Relaxed structures from a DFT study of these cases:
- butanethiol adsorbed on Ge(100)-(2×1), with one H on each dimer atom
- the reaction BuSH → SBu* + H* (by S-H scission; BuSH = butanethiol) on Ge(100)-(2×1), with one H on each dimer atom
- the reaction Ge-H* + BuSH → Ge-SBu* + H2 (BuSH = butanethiol) on Ge(100)-(2×1), with one H on each dimer atom

They can include metastable forms and reference structures, such as a clean host or a free molecule. Learned potentials proposed many of the starting structures, and made any amorphous part.

A slab (C4Ge56H34S), relaxed in r2SCAN+rVV10 with the first 32 atoms held:
95
Lattice="11.3135 0 0 0 11.3135 0 0 0 32.5" pbc="T T F"
H 3.677 0.848 6.007
H 9.331 0.846 6
H 4.808 1.98 6.007
H 10.467 1.982 6
H 0.846 3.674 6
H 6.505 3.677 6.007
H 1.982 4.811 6
H 7.637 4.808 6.007
H 3.674 6.503 6
H 9.334 6.505 6.007
H 4.811 7.639 6
H 10.465 7.637 6.007
H 0.848 9.334 6.007
H 6.503 9.331 6
H 1.98 10.465 6.007
H 7.639 10.467 6
Ge 2.828 0 6.937
Ge 8.485 0 6.937
Ge 0 2.828 6.937
Ge 5.657 2.828 6.937
Ge 2.828 5.657 6.937
Ge 8.485 5.657 6.937
Ge 0 8.485 6.937
Ge 5.657 8.485 6.937
Ge 1.414 1.414 8.352
Ge 7.071 1.414 8.352
Ge 4.243 4.243 8.352
Ge 9.899 4.243 8.352
Ge 1.414 7.071 8.352
Ge 7.071 7.071 8.352
Ge 4.243 9.899 8.352
Ge 9.899 9.899 8.352
Ge 11.292 0.02 9.758
Ge 8.506 2.807 9.758
Ge 2.807 2.852 9.757
Ge 0.024 5.635 9.757
Ge 5.633 5.679 9.758
Ge 2.85 8.463 9.759
Ge 8.463 8.507 9.757
Ge 5.678 11.292 9.757
Ge 4.243 1.416 11.081
Ge 7.067 4.241 11.084
Ge 9.903 7.073 11.082
Ge 1.414 9.897 11.086
Ge 9.9 1.413 11.251
Ge 1.42 4.249 11.253
Ge 4.24 7.068 11.257
Ge 7.067 9.897 11.25
Ge 2.83 0.002 12.443
Ge 5.65 2.831 12.448
Ge 8.485 5.658 12.437
Ge 0.006 8.478 12.45
Ge 0.006 2.831 12.702
Ge 2.83 5.658 12.727
Ge 5.653 8.483 12.713
Ge 8.482 11.31 12.704
Ge 1.499 1.341 13.995
Ge 6.988 1.49 13.992
Ge 4.322 4.158 14.019
Ge 9.822 4.324 13.986
Ge 7.154 6.988 13.998
Ge 1.336 7.152 14.024
Ge 9.977 9.817 13.991
Ge 4.158 9.982 14.002
Ge 7.969 3.347 15.241
Ge 6.209 5.11 15.245
Ge 0.517 10.799 15.244
Ge 5.129 0.529 15.257
Ge 3.362 2.289 15.269
Ge 10.774 6.182 15.257
Ge 9.018 7.952 15.253
Ge 2.28 9.041 15.256
H 5.509 0.153 16.701
H 2.988 2.64 16.718
H 8.346 2.977 16.687
H 5.886 5.472 16.701
H 11.107 5.79 16.707
H 8.652 8.322 16.702
H 2.633 8.717 16.712
H 0.141 11.174 16.688
H 4.764 7.448 17.319
S 2.576 5.57 17.679
H 6.587 9.177 17.766
H 1.836 6.654 17.966
C 4.601 7.372 18.4
H 4.729 5.216 18.536
C 4.004 6.013 18.722
H 3.876 8.153 18.653
H 6.65 6.885 18.826
C 6.445 9.033 18.84
C 5.912 7.637 19.131
H 5.744 9.798 19.183
H 7.403 9.212 19.329
H 3.714 5.947 19.772
H 5.768 7.509 20.209

A slab (C4Ge56H34S), relaxed in r2SCAN+rVV10 with the first 32 atoms held:
95
Lattice="11.3135 0 0 0 11.3135 0 0 0 32.5" pbc="T T F"
H 3.677 0.848 6.007
H 9.331 0.846 6
H 4.808 1.98 6.007
H 10.467 1.982 6
H 0.846 3.674 6
H 6.505 3.677 6.007
H 1.982 4.811 6
H 7.637 4.808 6.007
H 3.674 6.503 6
H 9.334 6.505 6.007
H 4.811 7.639 6
H 10.465 7.637 6.007
H 0.848 9.334 6.007
H 6.503 9.331 6
H 1.98 10.465 6.007
H 7.639 10.467 6
Ge 2.828 0 6.937
Ge 8.485 0 6.937
Ge 0 2.828 6.937
Ge 5.657 2.828 6.937
Ge 2.828 5.657 6.937
Ge 8.485 5.657 6.937
Ge 0 8.485 6.937
Ge 5.657 8.485 6.937
Ge 1.414 1.414 8.352
Ge 7.071 1.414 8.352
Ge 4.243 4.243 8.352
Ge 9.899 4.243 8.352
Ge 1.414 7.071 8.352
Ge 7.071 7.071 8.352
Ge 4.243 9.899 8.352
Ge 9.899 9.899 8.352
Ge 11.291 0.022 9.758
Ge 8.507 2.806 9.759
Ge 2.806 2.85 9.757
Ge 0.022 5.634 9.757
Ge 5.636 5.678 9.759
Ge 2.851 8.463 9.758
Ge 8.463 8.508 9.758
Ge 5.679 11.292 9.757
Ge 4.243 1.414 11.083
Ge 7.072 4.241 11.086
Ge 9.899 7.07 11.081
Ge 1.414 9.901 11.083
Ge 9.898 1.414 11.256
Ge 1.411 4.24 11.252
Ge 4.244 7.071 11.252
Ge 7.073 9.902 11.253
Ge 2.828 0.001 12.445
Ge 5.657 2.826 12.447
Ge 8.487 5.657 12.446
Ge -0.001 8.484 12.441
Ge 8.485 0.002 12.718
Ge 11.311 2.827 12.717
Ge 2.827 5.653 12.705
Ge 5.66 8.488 12.709
Ge 1.497 1.331 14.006
Ge 6.987 1.497 14.012
Ge 4.32 4.16 13.997
Ge 9.815 4.324 14.008
Ge 7.155 6.994 13.998
Ge 1.334 7.149 13.992
Ge 9.98 9.812 14.003
Ge 4.165 9.984 13.998
Ge 2.307 9.005 15.249
Ge 0.543 10.765 15.249
Ge 5.121 0.532 15.267
Ge 3.36 2.298 15.262
Ge 7.937 3.377 15.258
Ge 6.176 5.138 15.251
Ge 10.79 6.187 15.258
Ge 9.023 7.945 15.263
H 5.485 0.16 16.713
H 2.989 2.675 16.706
H 8.29 3.031 16.709
H 5.801 5.513 16.694
H 11.177 5.824 16.701
H 8.655 8.312 16.711
H 2.678 8.632 16.695
H 0.182 11.114 16.7
H 11.268 2.707 16.915
H 9.512 0.963 17.363
H 7.739 10.419 17.468
C 11.249 2.934 17.987
H 10.483 3.697 18.145
H 0.901 3.367 18.251
C 9.586 1.092 18.451
H 0.416 0.931 18.622
H 8.795 1.797 18.726
C 10.949 1.68 18.798
H 10.061 10.324 18.809
S 7.649 10.422 18.809
C 9.323 11.068 19.119
H 10.982 1.911 19.868
H 9.385 11.155 20.206

A slab (C4Ge56H34S), relaxed in r2SCAN+rVV10 with the first 32 atoms held:
95
Lattice="11.3135 0 0 0 11.3135 0 0 0 32.5" pbc="T T F"
H 3.677 0.848 6.007
H 9.331 0.846 6
H 4.808 1.98 6.007
H 10.467 1.982 6
H 0.846 3.674 6
H 6.505 3.677 6.007
H 1.982 4.811 6
H 7.637 4.808 6.007
H 3.674 6.503 6
H 9.334 6.505 6.007
H 4.811 7.639 6
H 10.465 7.637 6.007
H 0.848 9.334 6.007
H 6.503 9.331 6
H 1.98 10.465 6.007
H 7.639 10.467 6
Ge 2.828 0 6.937
Ge 8.485 0 6.937
Ge 0 2.828 6.937
Ge 5.657 2.828 6.937
Ge 2.828 5.657 6.937
Ge 8.485 5.657 6.937
Ge 0 8.485 6.937
Ge 5.657 8.485 6.937
Ge 1.414 1.414 8.352
Ge 7.071 1.414 8.352
Ge 4.243 4.243 8.352
Ge 9.899 4.243 8.352
Ge 1.414 7.071 8.352
Ge 7.071 7.071 8.352
Ge 4.243 9.899 8.352
Ge 9.899 9.899 8.352
Ge 11.292 0.02 9.758
Ge 8.507 2.806 9.758
Ge 2.806 2.851 9.757
Ge 0.023 5.635 9.757
Ge 5.634 5.68 9.758
Ge 2.851 8.463 9.759
Ge 8.462 8.507 9.758
Ge 5.678 11.291 9.757
Ge 4.241 1.413 11.082
Ge 7.07 4.243 11.083
Ge 9.901 7.072 11.082
Ge 1.415 9.898 11.086
Ge 9.899 1.412 11.252
Ge 1.416 4.246 11.252
Ge 4.243 7.072 11.256
Ge 7.068 9.897 11.253
Ge 2.83 0 12.446
Ge 5.656 2.827 12.443
Ge 8.486 5.658 12.442
Ge 0.001 8.482 12.447
Ge 0.003 2.829 12.705
Ge 2.829 5.66 12.717
Ge 5.654 8.487 12.718
Ge 8.483 11.309 12.709
Ge 1.496 1.337 13.997
Ge 6.987 1.491 13.997
Ge 4.322 4.156 14.003
Ge 9.823 4.325 13.992
Ge 7.158 6.991 14.003
Ge 1.334 7.157 14.011
Ge 9.978 9.815 13.999
Ge 4.156 9.982 14.01
Ge 7.966 3.349 15.246
Ge 6.204 5.111 15.243
Ge 5.122 0.537 15.261
Ge 3.354 2.297 15.266
Ge 10.787 6.178 15.262
Ge 9.027 7.946 15.261
Ge 2.282 9.032 15.265
Ge 0.521 10.794 15.251
H 5.499 0.173 16.706
H 2.98 2.678 16.707
H 8.337 2.981 16.694
H 5.855 5.472 16.696
H 11.152 5.794 16.704
H 8.663 8.315 16.709
H 2.63 8.671 16.713
H 0.143 11.171 16.694
H 3.094 5.709 16.781
H 4.824 7.557 17.356
H 6.634 9.339 17.632
S 2.614 5.712 18.04
C 4.72 7.521 18.447
H 4.912 5.374 18.679
H 3.992 8.295 18.708
C 6.557 9.229 18.717
H 6.803 7.086 18.762
C 4.178 6.163 18.857
C 6.069 7.835 19.084
H 7.539 9.441 19.142
H 5.862 9.993 19.075
H 3.941 6.147 19.923
H 5.992 7.742 20.173

A slab (C4Ge56H34S), relaxed in r2SCAN+rVV10 with the first 32 atoms held:
95
Lattice="11.3135 0 0 0 11.3135 0 0 0 32.5" pbc="T T F"
H 3.677 0.848 6.007
H 9.331 0.846 6
H 4.808 1.98 6.007
H 10.467 1.982 6
H 0.846 3.674 6
H 6.505 3.677 6.007
H 1.982 4.811 6
H 7.637 4.808 6.007
H 3.674 6.503 6
H 9.334 6.505 6.007
H 4.811 7.639 6
H 10.465 7.637 6.007
H 0.848 9.334 6.007
H 6.503 9.331 6
H 1.98 10.465 6.007
H 7.639 10.467 6
Ge 2.828 0 6.937
Ge 8.485 0 6.937
Ge 0 2.828 6.937
Ge 5.657 2.828 6.937
Ge 2.828 5.657 6.937
Ge 8.485 5.657 6.937
Ge 0 8.485 6.937
Ge 5.657 8.485 6.937
Ge 1.414 1.414 8.352
Ge 7.071 1.414 8.352
Ge 4.243 4.243 8.352
Ge 9.899 4.243 8.352
Ge 1.414 7.071 8.352
Ge 7.071 7.071 8.352
Ge 4.243 9.899 8.352
Ge 9.899 9.899 8.352
Ge 11.289 0.021 9.758
Ge 8.504 2.806 9.758
Ge 2.808 2.852 9.758
Ge 0.026 5.634 9.757
Ge 5.634 5.677 9.759
Ge 2.85 8.459 9.757
Ge 8.464 8.509 9.758
Ge 5.679 11.295 9.758
Ge 4.246 1.42 11.088
Ge 7.066 4.238 11.087
Ge 9.904 7.072 11.078
Ge 1.412 9.895 11.079
Ge 9.895 1.414 11.253
Ge 1.418 4.244 11.255
Ge 4.241 7.067 11.255
Ge 7.071 9.904 11.253
Ge 8.489 5.657 12.431
Ge 0.002 8.483 12.449
Ge 2.826 11.311 12.431
Ge 5.655 2.831 12.466
Ge 8.482 0.004 12.721
Ge -0.001 2.828 12.706
Ge 2.831 5.654 12.725
Ge 5.657 8.486 12.703
Ge 1.497 1.33 13.985
Ge 6.986 1.497 14.027
Ge 4.325 4.163 14.035
Ge 9.814 4.324 13.989
Ge 7.156 6.99 13.98
Ge 1.333 7.153 14.014
Ge 9.982 9.818 14.003
Ge 4.16 9.983 13.985
Ge 5.118 0.515 15.27
Ge 3.352 2.279 15.263
Ge 7.96 3.37 15.27
Ge 6.204 5.144 15.266
Ge 10.771 6.183 15.255
Ge 9.011 7.952 15.251
Ge 2.302 9.026 15.255
Ge 0.534 10.787 15.253
H 5.472 0.094 16.704
H 2.906 2.623 16.694
H 8.38 3.007 16.706
H 5.864 5.592 16.694
H 11.125 5.789 16.7
H 8.627 8.322 16.696
H 2.695 8.672 16.7
H 0.163 11.17 16.697
H 3.688 4.688 17.646
H 1.907 6.521 17.838
S 5.774 2.755 18.363
H 6.518 3.834 18.66
C 3.764 4.677 18.738
C 1.978 6.449 18.926
H 3.518 2.54 18.955
H 1.667 4.318 19.038
H 4.512 5.435 18.999
C 4.252 3.314 19.194
C 2.418 5.054 19.347
H 1.002 6.708 19.339
H 2.696 7.203 19.258
H 4.407 3.291 20.275
H 2.478 4.993 20.439

A slab (C4Ge56H34S), relaxed in r2SCAN+rVV10 with the first 32 atoms held:
95
Lattice="11.3135 0 0 0 11.3135 0 0 0 32.5" pbc="T T F"
H 3.677 0.848 6.007
H 9.331 0.846 6
H 4.808 1.98 6.007
H 10.467 1.982 6
H 0.846 3.674 6
H 6.505 3.677 6.007
H 1.982 4.811 6
H 7.637 4.808 6.007
H 3.674 6.503 6
H 9.334 6.505 6.007
H 4.811 7.639 6
H 10.465 7.637 6.007
H 0.848 9.334 6.007
H 6.503 9.331 6
H 1.98 10.465 6.007
H 7.639 10.467 6
Ge 2.828 0 6.937
Ge 8.485 0 6.937
Ge 0 2.828 6.937
Ge 5.657 2.828 6.937
Ge 2.828 5.657 6.937
Ge 8.485 5.657 6.937
Ge 0 8.485 6.937
Ge 5.657 8.485 6.937
Ge 1.414 1.414 8.352
Ge 7.071 1.414 8.352
Ge 4.243 4.243 8.352
Ge 9.899 4.243 8.352
Ge 1.414 7.071 8.352
Ge 7.071 7.071 8.352
Ge 4.243 9.899 8.352
Ge 9.899 9.899 8.352
Ge 11.292 0.021 9.758
Ge 8.505 2.807 9.758
Ge 2.807 2.852 9.757
Ge 0.024 5.635 9.757
Ge 5.634 5.679 9.759
Ge 2.851 8.462 9.758
Ge 8.463 8.506 9.757
Ge 5.678 11.291 9.757
Ge 4.244 1.417 11.082
Ge 7.069 4.242 11.086
Ge 9.901 7.072 11.081
Ge 1.413 9.896 11.084
Ge 7.068 9.895 11.25
Ge 9.899 1.415 11.251
Ge 1.421 4.248 11.253
Ge 4.24 7.069 11.257
Ge 2.83 0.001 12.438
Ge 8.487 5.658 12.442
Ge 0.003 8.479 12.449
Ge 5.65 2.833 12.45
Ge 0.003 2.834 12.702
Ge 2.83 5.658 12.727
Ge 5.655 8.482 12.714
Ge 8.481 11.31 12.704
Ge 1.495 1.337 13.988
Ge 6.988 1.49 13.993
Ge 4.325 4.163 14.022
Ge 9.826 4.327 13.993
Ge 7.154 6.986 14.003
Ge 1.33 7.15 14.018
Ge 9.975 9.816 13.992
Ge 4.159 9.983 14
Ge 7.972 3.344 15.242
Ge 2.28 9.037 15.247
Ge 0.518 10.797 15.243
Ge 5.122 0.534 15.256
Ge 3.353 2.292 15.259
Ge 6.214 5.107 15.255
Ge 10.776 6.187 15.269
Ge 9.016 7.954 15.257
H 5.491 0.168 16.704
H 2.963 2.631 16.708
H 8.347 2.969 16.687
H 5.89 5.459 16.712
H 11.129 5.811 16.716
H 8.64 8.335 16.701
H 2.642 8.713 16.702
H 0.148 11.172 16.69
H 4.682 7.66 17.297
S 2.787 5.494 17.702
H 6.461 9.457 17.723
H 3.852 4.721 17.974
C 4.632 7.5 18.38
H 5.418 6.772 18.615
H 2.484 7.641 18.59
C 3.281 6.908 18.741
C 6.32 9.327 18.799
H 4.174 9.556 18.798
H 7.079 8.622 19.146
C 4.919 8.812 19.101
H 6.51 10.289 19.278
H 3.248 6.608 19.79
H 4.798 8.675 20.181

A slab (C4Ge56H34S), relaxed in r2SCAN+rVV10 with the first 32 atoms held:
95
Lattice="11.3135 0 0 0 11.3135 0 0 0 32.5" pbc="T T F"
H 3.677 0.848 6.007
H 9.331 0.846 6
H 4.808 1.98 6.007
H 10.467 1.982 6
H 0.846 3.674 6
H 6.505 3.677 6.007
H 1.982 4.811 6
H 7.637 4.808 6.007
H 3.674 6.503 6
H 9.334 6.505 6.007
H 4.811 7.639 6
H 10.465 7.637 6.007
H 0.848 9.334 6.007
H 6.503 9.331 6
H 1.98 10.465 6.007
H 7.639 10.467 6
Ge 2.828 0 6.937
Ge 8.485 0 6.937
Ge 0 2.828 6.937
Ge 5.657 2.828 6.937
Ge 2.828 5.657 6.937
Ge 8.485 5.657 6.937
Ge 0 8.485 6.937
Ge 5.657 8.485 6.937
Ge 1.414 1.414 8.352
Ge 7.071 1.414 8.352
Ge 4.243 4.243 8.352
Ge 9.899 4.243 8.352
Ge 1.414 7.071 8.352
Ge 7.071 7.071 8.352
Ge 4.243 9.899 8.352
Ge 9.899 9.899 8.352
Ge 11.29 0.021 9.758
Ge 8.503 2.807 9.758
Ge 2.807 2.852 9.759
Ge 0.025 5.635 9.757
Ge 5.633 5.678 9.759
Ge 2.85 8.459 9.757
Ge 8.464 8.508 9.759
Ge 5.679 11.295 9.758
Ge 4.245 1.42 11.086
Ge 7.065 4.239 11.087
Ge 9.907 7.074 11.08
Ge 1.412 9.892 11.08
Ge 9.896 1.415 11.251
Ge 1.418 4.247 11.256
Ge 4.238 7.066 11.256
Ge 7.071 9.903 11.251
Ge 8.491 5.656 12.431
Ge 2.83 11.307 12.43
Ge 5.646 2.838 12.463
Ge 0.005 8.481 12.454
Ge 8.483 0.003 12.715
Ge -0.001 2.829 12.704
Ge 2.826 5.658 12.731
Ge 5.654 8.487 12.703
Ge 1.494 1.324 13.976
Ge 6.986 1.498 14.009
Ge 4.313 4.164 14.039
Ge 9.82 4.328 13.994
Ge 7.16 6.993 13.976
Ge 1.335 7.155 14.026
Ge 9.982 9.819 14.001
Ge 4.157 9.98 13.994
Ge 6.203 5.142 15.249
Ge 5.119 0.525 15.259
Ge 3.341 2.276 15.256
Ge 7.958 3.367 15.257
Ge 10.773 6.189 15.264
Ge 9.01 7.955 15.253
Ge 2.3 9.028 15.269
Ge 0.532 10.788 15.253
H 5.488 0.14 16.703
H 2.909 2.589 16.694
H 8.346 3.005 16.703
H 5.891 5.577 16.689
H 11.114 5.807 16.715
H 8.618 8.327 16.694
H 2.689 8.684 16.715
H 0.157 11.182 16.693
H 4.8 3.743 17.696
S 2.624 5.69 17.684
H 1.855 4.658 18.072
H 6.616 2.124 18.441
H 4.752 6.124 18.558
C 4.586 3.978 18.743
C 4.003 5.377 18.835
H 3.835 3.249 19.07
H 6.609 4.524 19.204
C 6.409 2.395 19.479
C 5.859 3.812 19.565
H 5.692 1.671 19.871
H 3.679 5.605 19.852
H 7.337 2.287 20.042
H 5.662 4.074 20.611

A slab (C4Ge56H34S), relaxed in r2SCAN+rVV10 with the first 32 atoms held:
95
Lattice="11.3135 0 0 0 11.3135 0 0 0 32.5" pbc="T T F"
H 3.677 0.848 6.007
H 9.331 0.846 6
H 4.808 1.98 6.007
H 10.467 1.982 6
H 0.846 3.674 6
H 6.505 3.677 6.007
H 1.982 4.811 6
H 7.637 4.808 6.007
H 3.674 6.503 6
H 9.334 6.505 6.007
H 4.811 7.639 6
H 10.465 7.637 6.007
H 0.848 9.334 6.007
H 6.503 9.331 6
H 1.98 10.465 6.007
H 7.639 10.467 6
Ge 2.828 0 6.937
Ge 8.485 0 6.937
Ge 0 2.828 6.937
Ge 5.657 2.828 6.937
Ge 2.828 5.657 6.937
Ge 8.485 5.657 6.937
Ge 0 8.485 6.937
Ge 5.657 8.485 6.937
Ge 1.414 1.414 8.352
Ge 7.071 1.414 8.352
Ge 4.243 4.243 8.352
Ge 9.899 4.243 8.352
Ge 1.414 7.071 8.352
Ge 7.071 7.071 8.352
Ge 4.243 9.899 8.352
Ge 9.899 9.899 8.352
Ge 11.288 0.022 9.757
Ge 2.831 2.84 9.756
Ge 8.511 2.8 9.759
Ge 0.003 5.643 9.757
Ge 5.63 5.683 9.761
Ge 2.85 8.464 9.756
Ge 8.471 8.488 9.759
Ge 5.673 11.31 9.759
Ge 4.276 1.441 11.134
Ge 7.07 4.239 11.078
Ge 9.873 7.044 11.13
Ge 1.411 9.899 11.078
Ge 1.419 4.242 11.197
Ge 7.073 9.901 11.208
Ge 9.897 1.408 11.26
Ge 4.24 7.078 11.257
Ge 2.828 0.005 12.438
Ge 11.307 8.485 12.446
Ge 5.705 2.873 12.524
Ge 8.436 5.615 12.508
Ge 0.031 2.845 12.664
Ge 2.794 5.648 12.671
Ge 5.671 8.52 12.681
Ge 8.463 11.286 12.694
Ge 1.49 1.337 13.983
Ge 7.005 1.454 14.045
Ge 4.275 4.2 13.998
Ge 9.865 4.304 13.995
Ge 7.121 7.032 14.006
Ge 1.328 7.146 13.989
Ge 9.974 9.813 14.004
Ge 4.162 9.989 13.987
Ge 2.306 9.007 15.241
Ge 0.541 10.775 15.243
Ge 5.09 0.539 15.275
Ge 3.337 2.315 15.251
Ge 10.79 6.179 15.264
Ge 9.022 7.94 15.263
Ge 8.708 2.637 15.359
Ge 5.623 5.686 15.371
H 9.789 1.559 15.599
H 4.679 6.638 16.121
H 6.403 4.891 16.42
H 5.399 0.151 16.728
H 2.953 2.682 16.695
H 11.174 5.808 16.705
H 8.672 8.299 16.715
H 2.683 8.637 16.686
H 0.189 11.147 16.696
H 7.618 0.485 17.215
S 8.236 3.317 17.435
H 9.08 10.879 17.524
H 10.19 1.944 17.843
H 7.024 9.472 17.874
C 8.191 11.304 18.006
C 9.329 2.24 18.447
C 7.347 10.198 18.622
C 8.615 1.031 19.032
H 6.45 10.612 19.09
H 9.694 2.895 19.241
H 7.903 9.658 19.392
H 7.735 1.375 19.586
H 9.284 0.567 19.767

A slab (Ge56H24), relaxed in r2SCAN+rVV10 with the first 32 atoms held:
80
Lattice="11.3135 0 0 0 11.3135 0 0 0 32.5" pbc="T T F"
H 3.677 0.848 6.007
H 9.331 0.846 6
H 4.808 1.98 6.007
H 10.467 1.982 6
H 0.846 3.674 6
H 6.505 3.677 6.007
H 1.982 4.811 6
H 7.637 4.808 6.007
H 3.674 6.503 6
H 9.334 6.505 6.007
H 4.811 7.639 6
H 10.465 7.637 6.007
H 0.848 9.334 6.007
H 6.503 9.331 6
H 1.98 10.465 6.007
H 7.639 10.467 6
Ge 2.828 0 6.937
Ge 8.485 0 6.937
Ge 0 2.828 6.937
Ge 5.657 2.828 6.937
Ge 2.828 5.657 6.937
Ge 8.485 5.657 6.937
Ge 0 8.485 6.937
Ge 5.657 8.485 6.937
Ge 1.414 1.414 8.352
Ge 7.071 1.414 8.352
Ge 4.243 4.243 8.352
Ge 9.899 4.243 8.352
Ge 1.414 7.071 8.352
Ge 7.071 7.071 8.352
Ge 4.243 9.899 8.352
Ge 9.899 9.899 8.352
Ge 11.291 0.022 9.758
Ge 8.507 2.806 9.758
Ge 2.806 2.851 9.757
Ge 0.022 5.635 9.758
Ge 5.635 5.679 9.758
Ge 2.851 8.463 9.758
Ge 8.463 8.507 9.758
Ge 5.679 11.291 9.758
Ge 4.242 1.414 11.082
Ge 7.071 4.242 11.083
Ge 9.899 7.071 11.083
Ge 1.414 9.899 11.082
Ge 9.899 1.414 11.254
Ge 1.414 4.242 11.254
Ge 4.242 7.071 11.254
Ge 7.071 9.899 11.254
Ge 2.828 0 12.443
Ge 5.656 2.828 12.444
Ge 8.485 5.657 12.443
Ge 0 8.485 12.443
Ge 8.485 0 12.713
Ge 0 2.828 12.713
Ge 2.828 5.656 12.713
Ge 5.657 8.485 12.713
Ge 1.497 1.331 14.001
Ge 6.988 1.497 14.001
Ge 4.326 4.159 14.002
Ge 9.816 4.326 14.001
Ge 7.154 6.988 14.001
Ge 1.331 7.154 14.001
Ge 9.982 9.816 14.001
Ge 4.159 9.982 14.001
Ge 5.125 0.531 15.26
Ge 3.36 2.296 15.26
Ge 7.954 3.36 15.26
Ge 6.189 5.125 15.26
Ge 10.782 6.189 15.259
Ge 9.016 7.954 15.26
Ge 2.296 9.017 15.26
Ge 0.531 10.782 15.26
H 5.502 0.153 16.703
H 2.982 2.672 16.703
H 8.332 2.982 16.702
H 5.811 5.503 16.703
H 11.159 5.811 16.702
H 8.639 8.331 16.702
H 2.674 8.639 16.702
H 0.153 11.16 16.702

A slab (C4Ge56H32S), relaxed in r2SCAN+rVV10 with the first 32 atoms held:
93
Lattice="11.3135 0 0 0 11.3135 0 0 0 32.5" pbc="T T F"
H 3.677 0.848 6.007
H 9.331 0.846 6
H 4.808 1.98 6.007
H 10.467 1.982 6
H 0.846 3.674 6
H 6.505 3.677 6.007
H 1.982 4.811 6
H 7.637 4.808 6.007
H 3.674 6.503 6
H 9.334 6.505 6.007
H 4.811 7.639 6
H 10.465 7.637 6.007
H 0.848 9.334 6.007
H 6.503 9.331 6
H 1.98 10.465 6.007
H 7.639 10.467 6
Ge 2.828 0 6.937
Ge 8.485 0 6.937
Ge 0 2.828 6.937
Ge 5.657 2.828 6.937
Ge 2.828 5.657 6.937
Ge 8.485 5.657 6.937
Ge 0 8.485 6.937
Ge 5.657 8.485 6.937
Ge 1.414 1.414 8.352
Ge 7.071 1.414 8.352
Ge 4.243 4.243 8.352
Ge 9.899 4.243 8.352
Ge 1.414 7.071 8.352
Ge 7.071 7.071 8.352
Ge 4.243 9.899 8.352
Ge 9.899 9.899 8.352
Ge 11.293 0.023 9.757
Ge 8.508 2.807 9.756
Ge 2.806 2.85 9.76
Ge 0.021 5.635 9.76
Ge 5.635 5.677 9.756
Ge 2.849 8.465 9.757
Ge 8.464 8.506 9.759
Ge 5.678 11.291 9.76
Ge 4.241 1.413 11.087
Ge 7.073 4.242 11.081
Ge 9.9 7.07 11.088
Ge 1.417 9.904 11.085
Ge 9.905 1.42 11.249
Ge 4.238 7.067 11.247
Ge 1.412 4.241 11.257
Ge 7.072 9.899 11.254
Ge 5.659 2.829 12.443
Ge 8.484 5.653 12.448
Ge 0.004 8.488 12.445
Ge 2.825 0.005 12.456
Ge 8.496 0.004 12.701
Ge 0.001 2.829 12.723
Ge 2.826 5.656 12.714
Ge 5.652 8.475 12.702
Ge 1.493 1.336 14.028
Ge 7.005 1.497 13.989
Ge 4.331 4.166 14.004
Ge 9.813 4.325 14.016
Ge 7.143 6.984 13.996
Ge 1.331 7.156 14.007
Ge 9.987 9.828 13.996
Ge 4.16 9.963 13.994
Ge 5.171 0.486 15.24
Ge 8.996 7.975 15.241
Ge 3.423 2.255 15.256
Ge 7.947 3.356 15.27
Ge 6.188 5.126 15.271
Ge 10.757 6.216 15.25
Ge 2.298 9.015 15.27
Ge 0.531 10.78 15.278
H 1.221 3.939 16.641
H 5.531 0.132 16.692
H 8.314 2.963 16.71
H 5.807 5.509 16.71
H 11.097 5.887 16.711
H 8.627 8.345 16.689
H 2.682 8.632 16.71
H 0.144 11.144 16.721
H 2.643 4.971 16.846
C 2.062 4.164 17.302
S 3.126 2.677 17.415
H 11.083 2.581 17.663
H 10.201 3.976 18.294
C 10.801 3.107 18.579
H 0.999 5.495 18.57
C 1.575 4.57 18.687
H 10.16 2.435 19.151
H 2.439 4.816 19.311
C 0.711 3.522 19.387
H 1.318 2.64 19.61
H 0.393 3.931 20.35
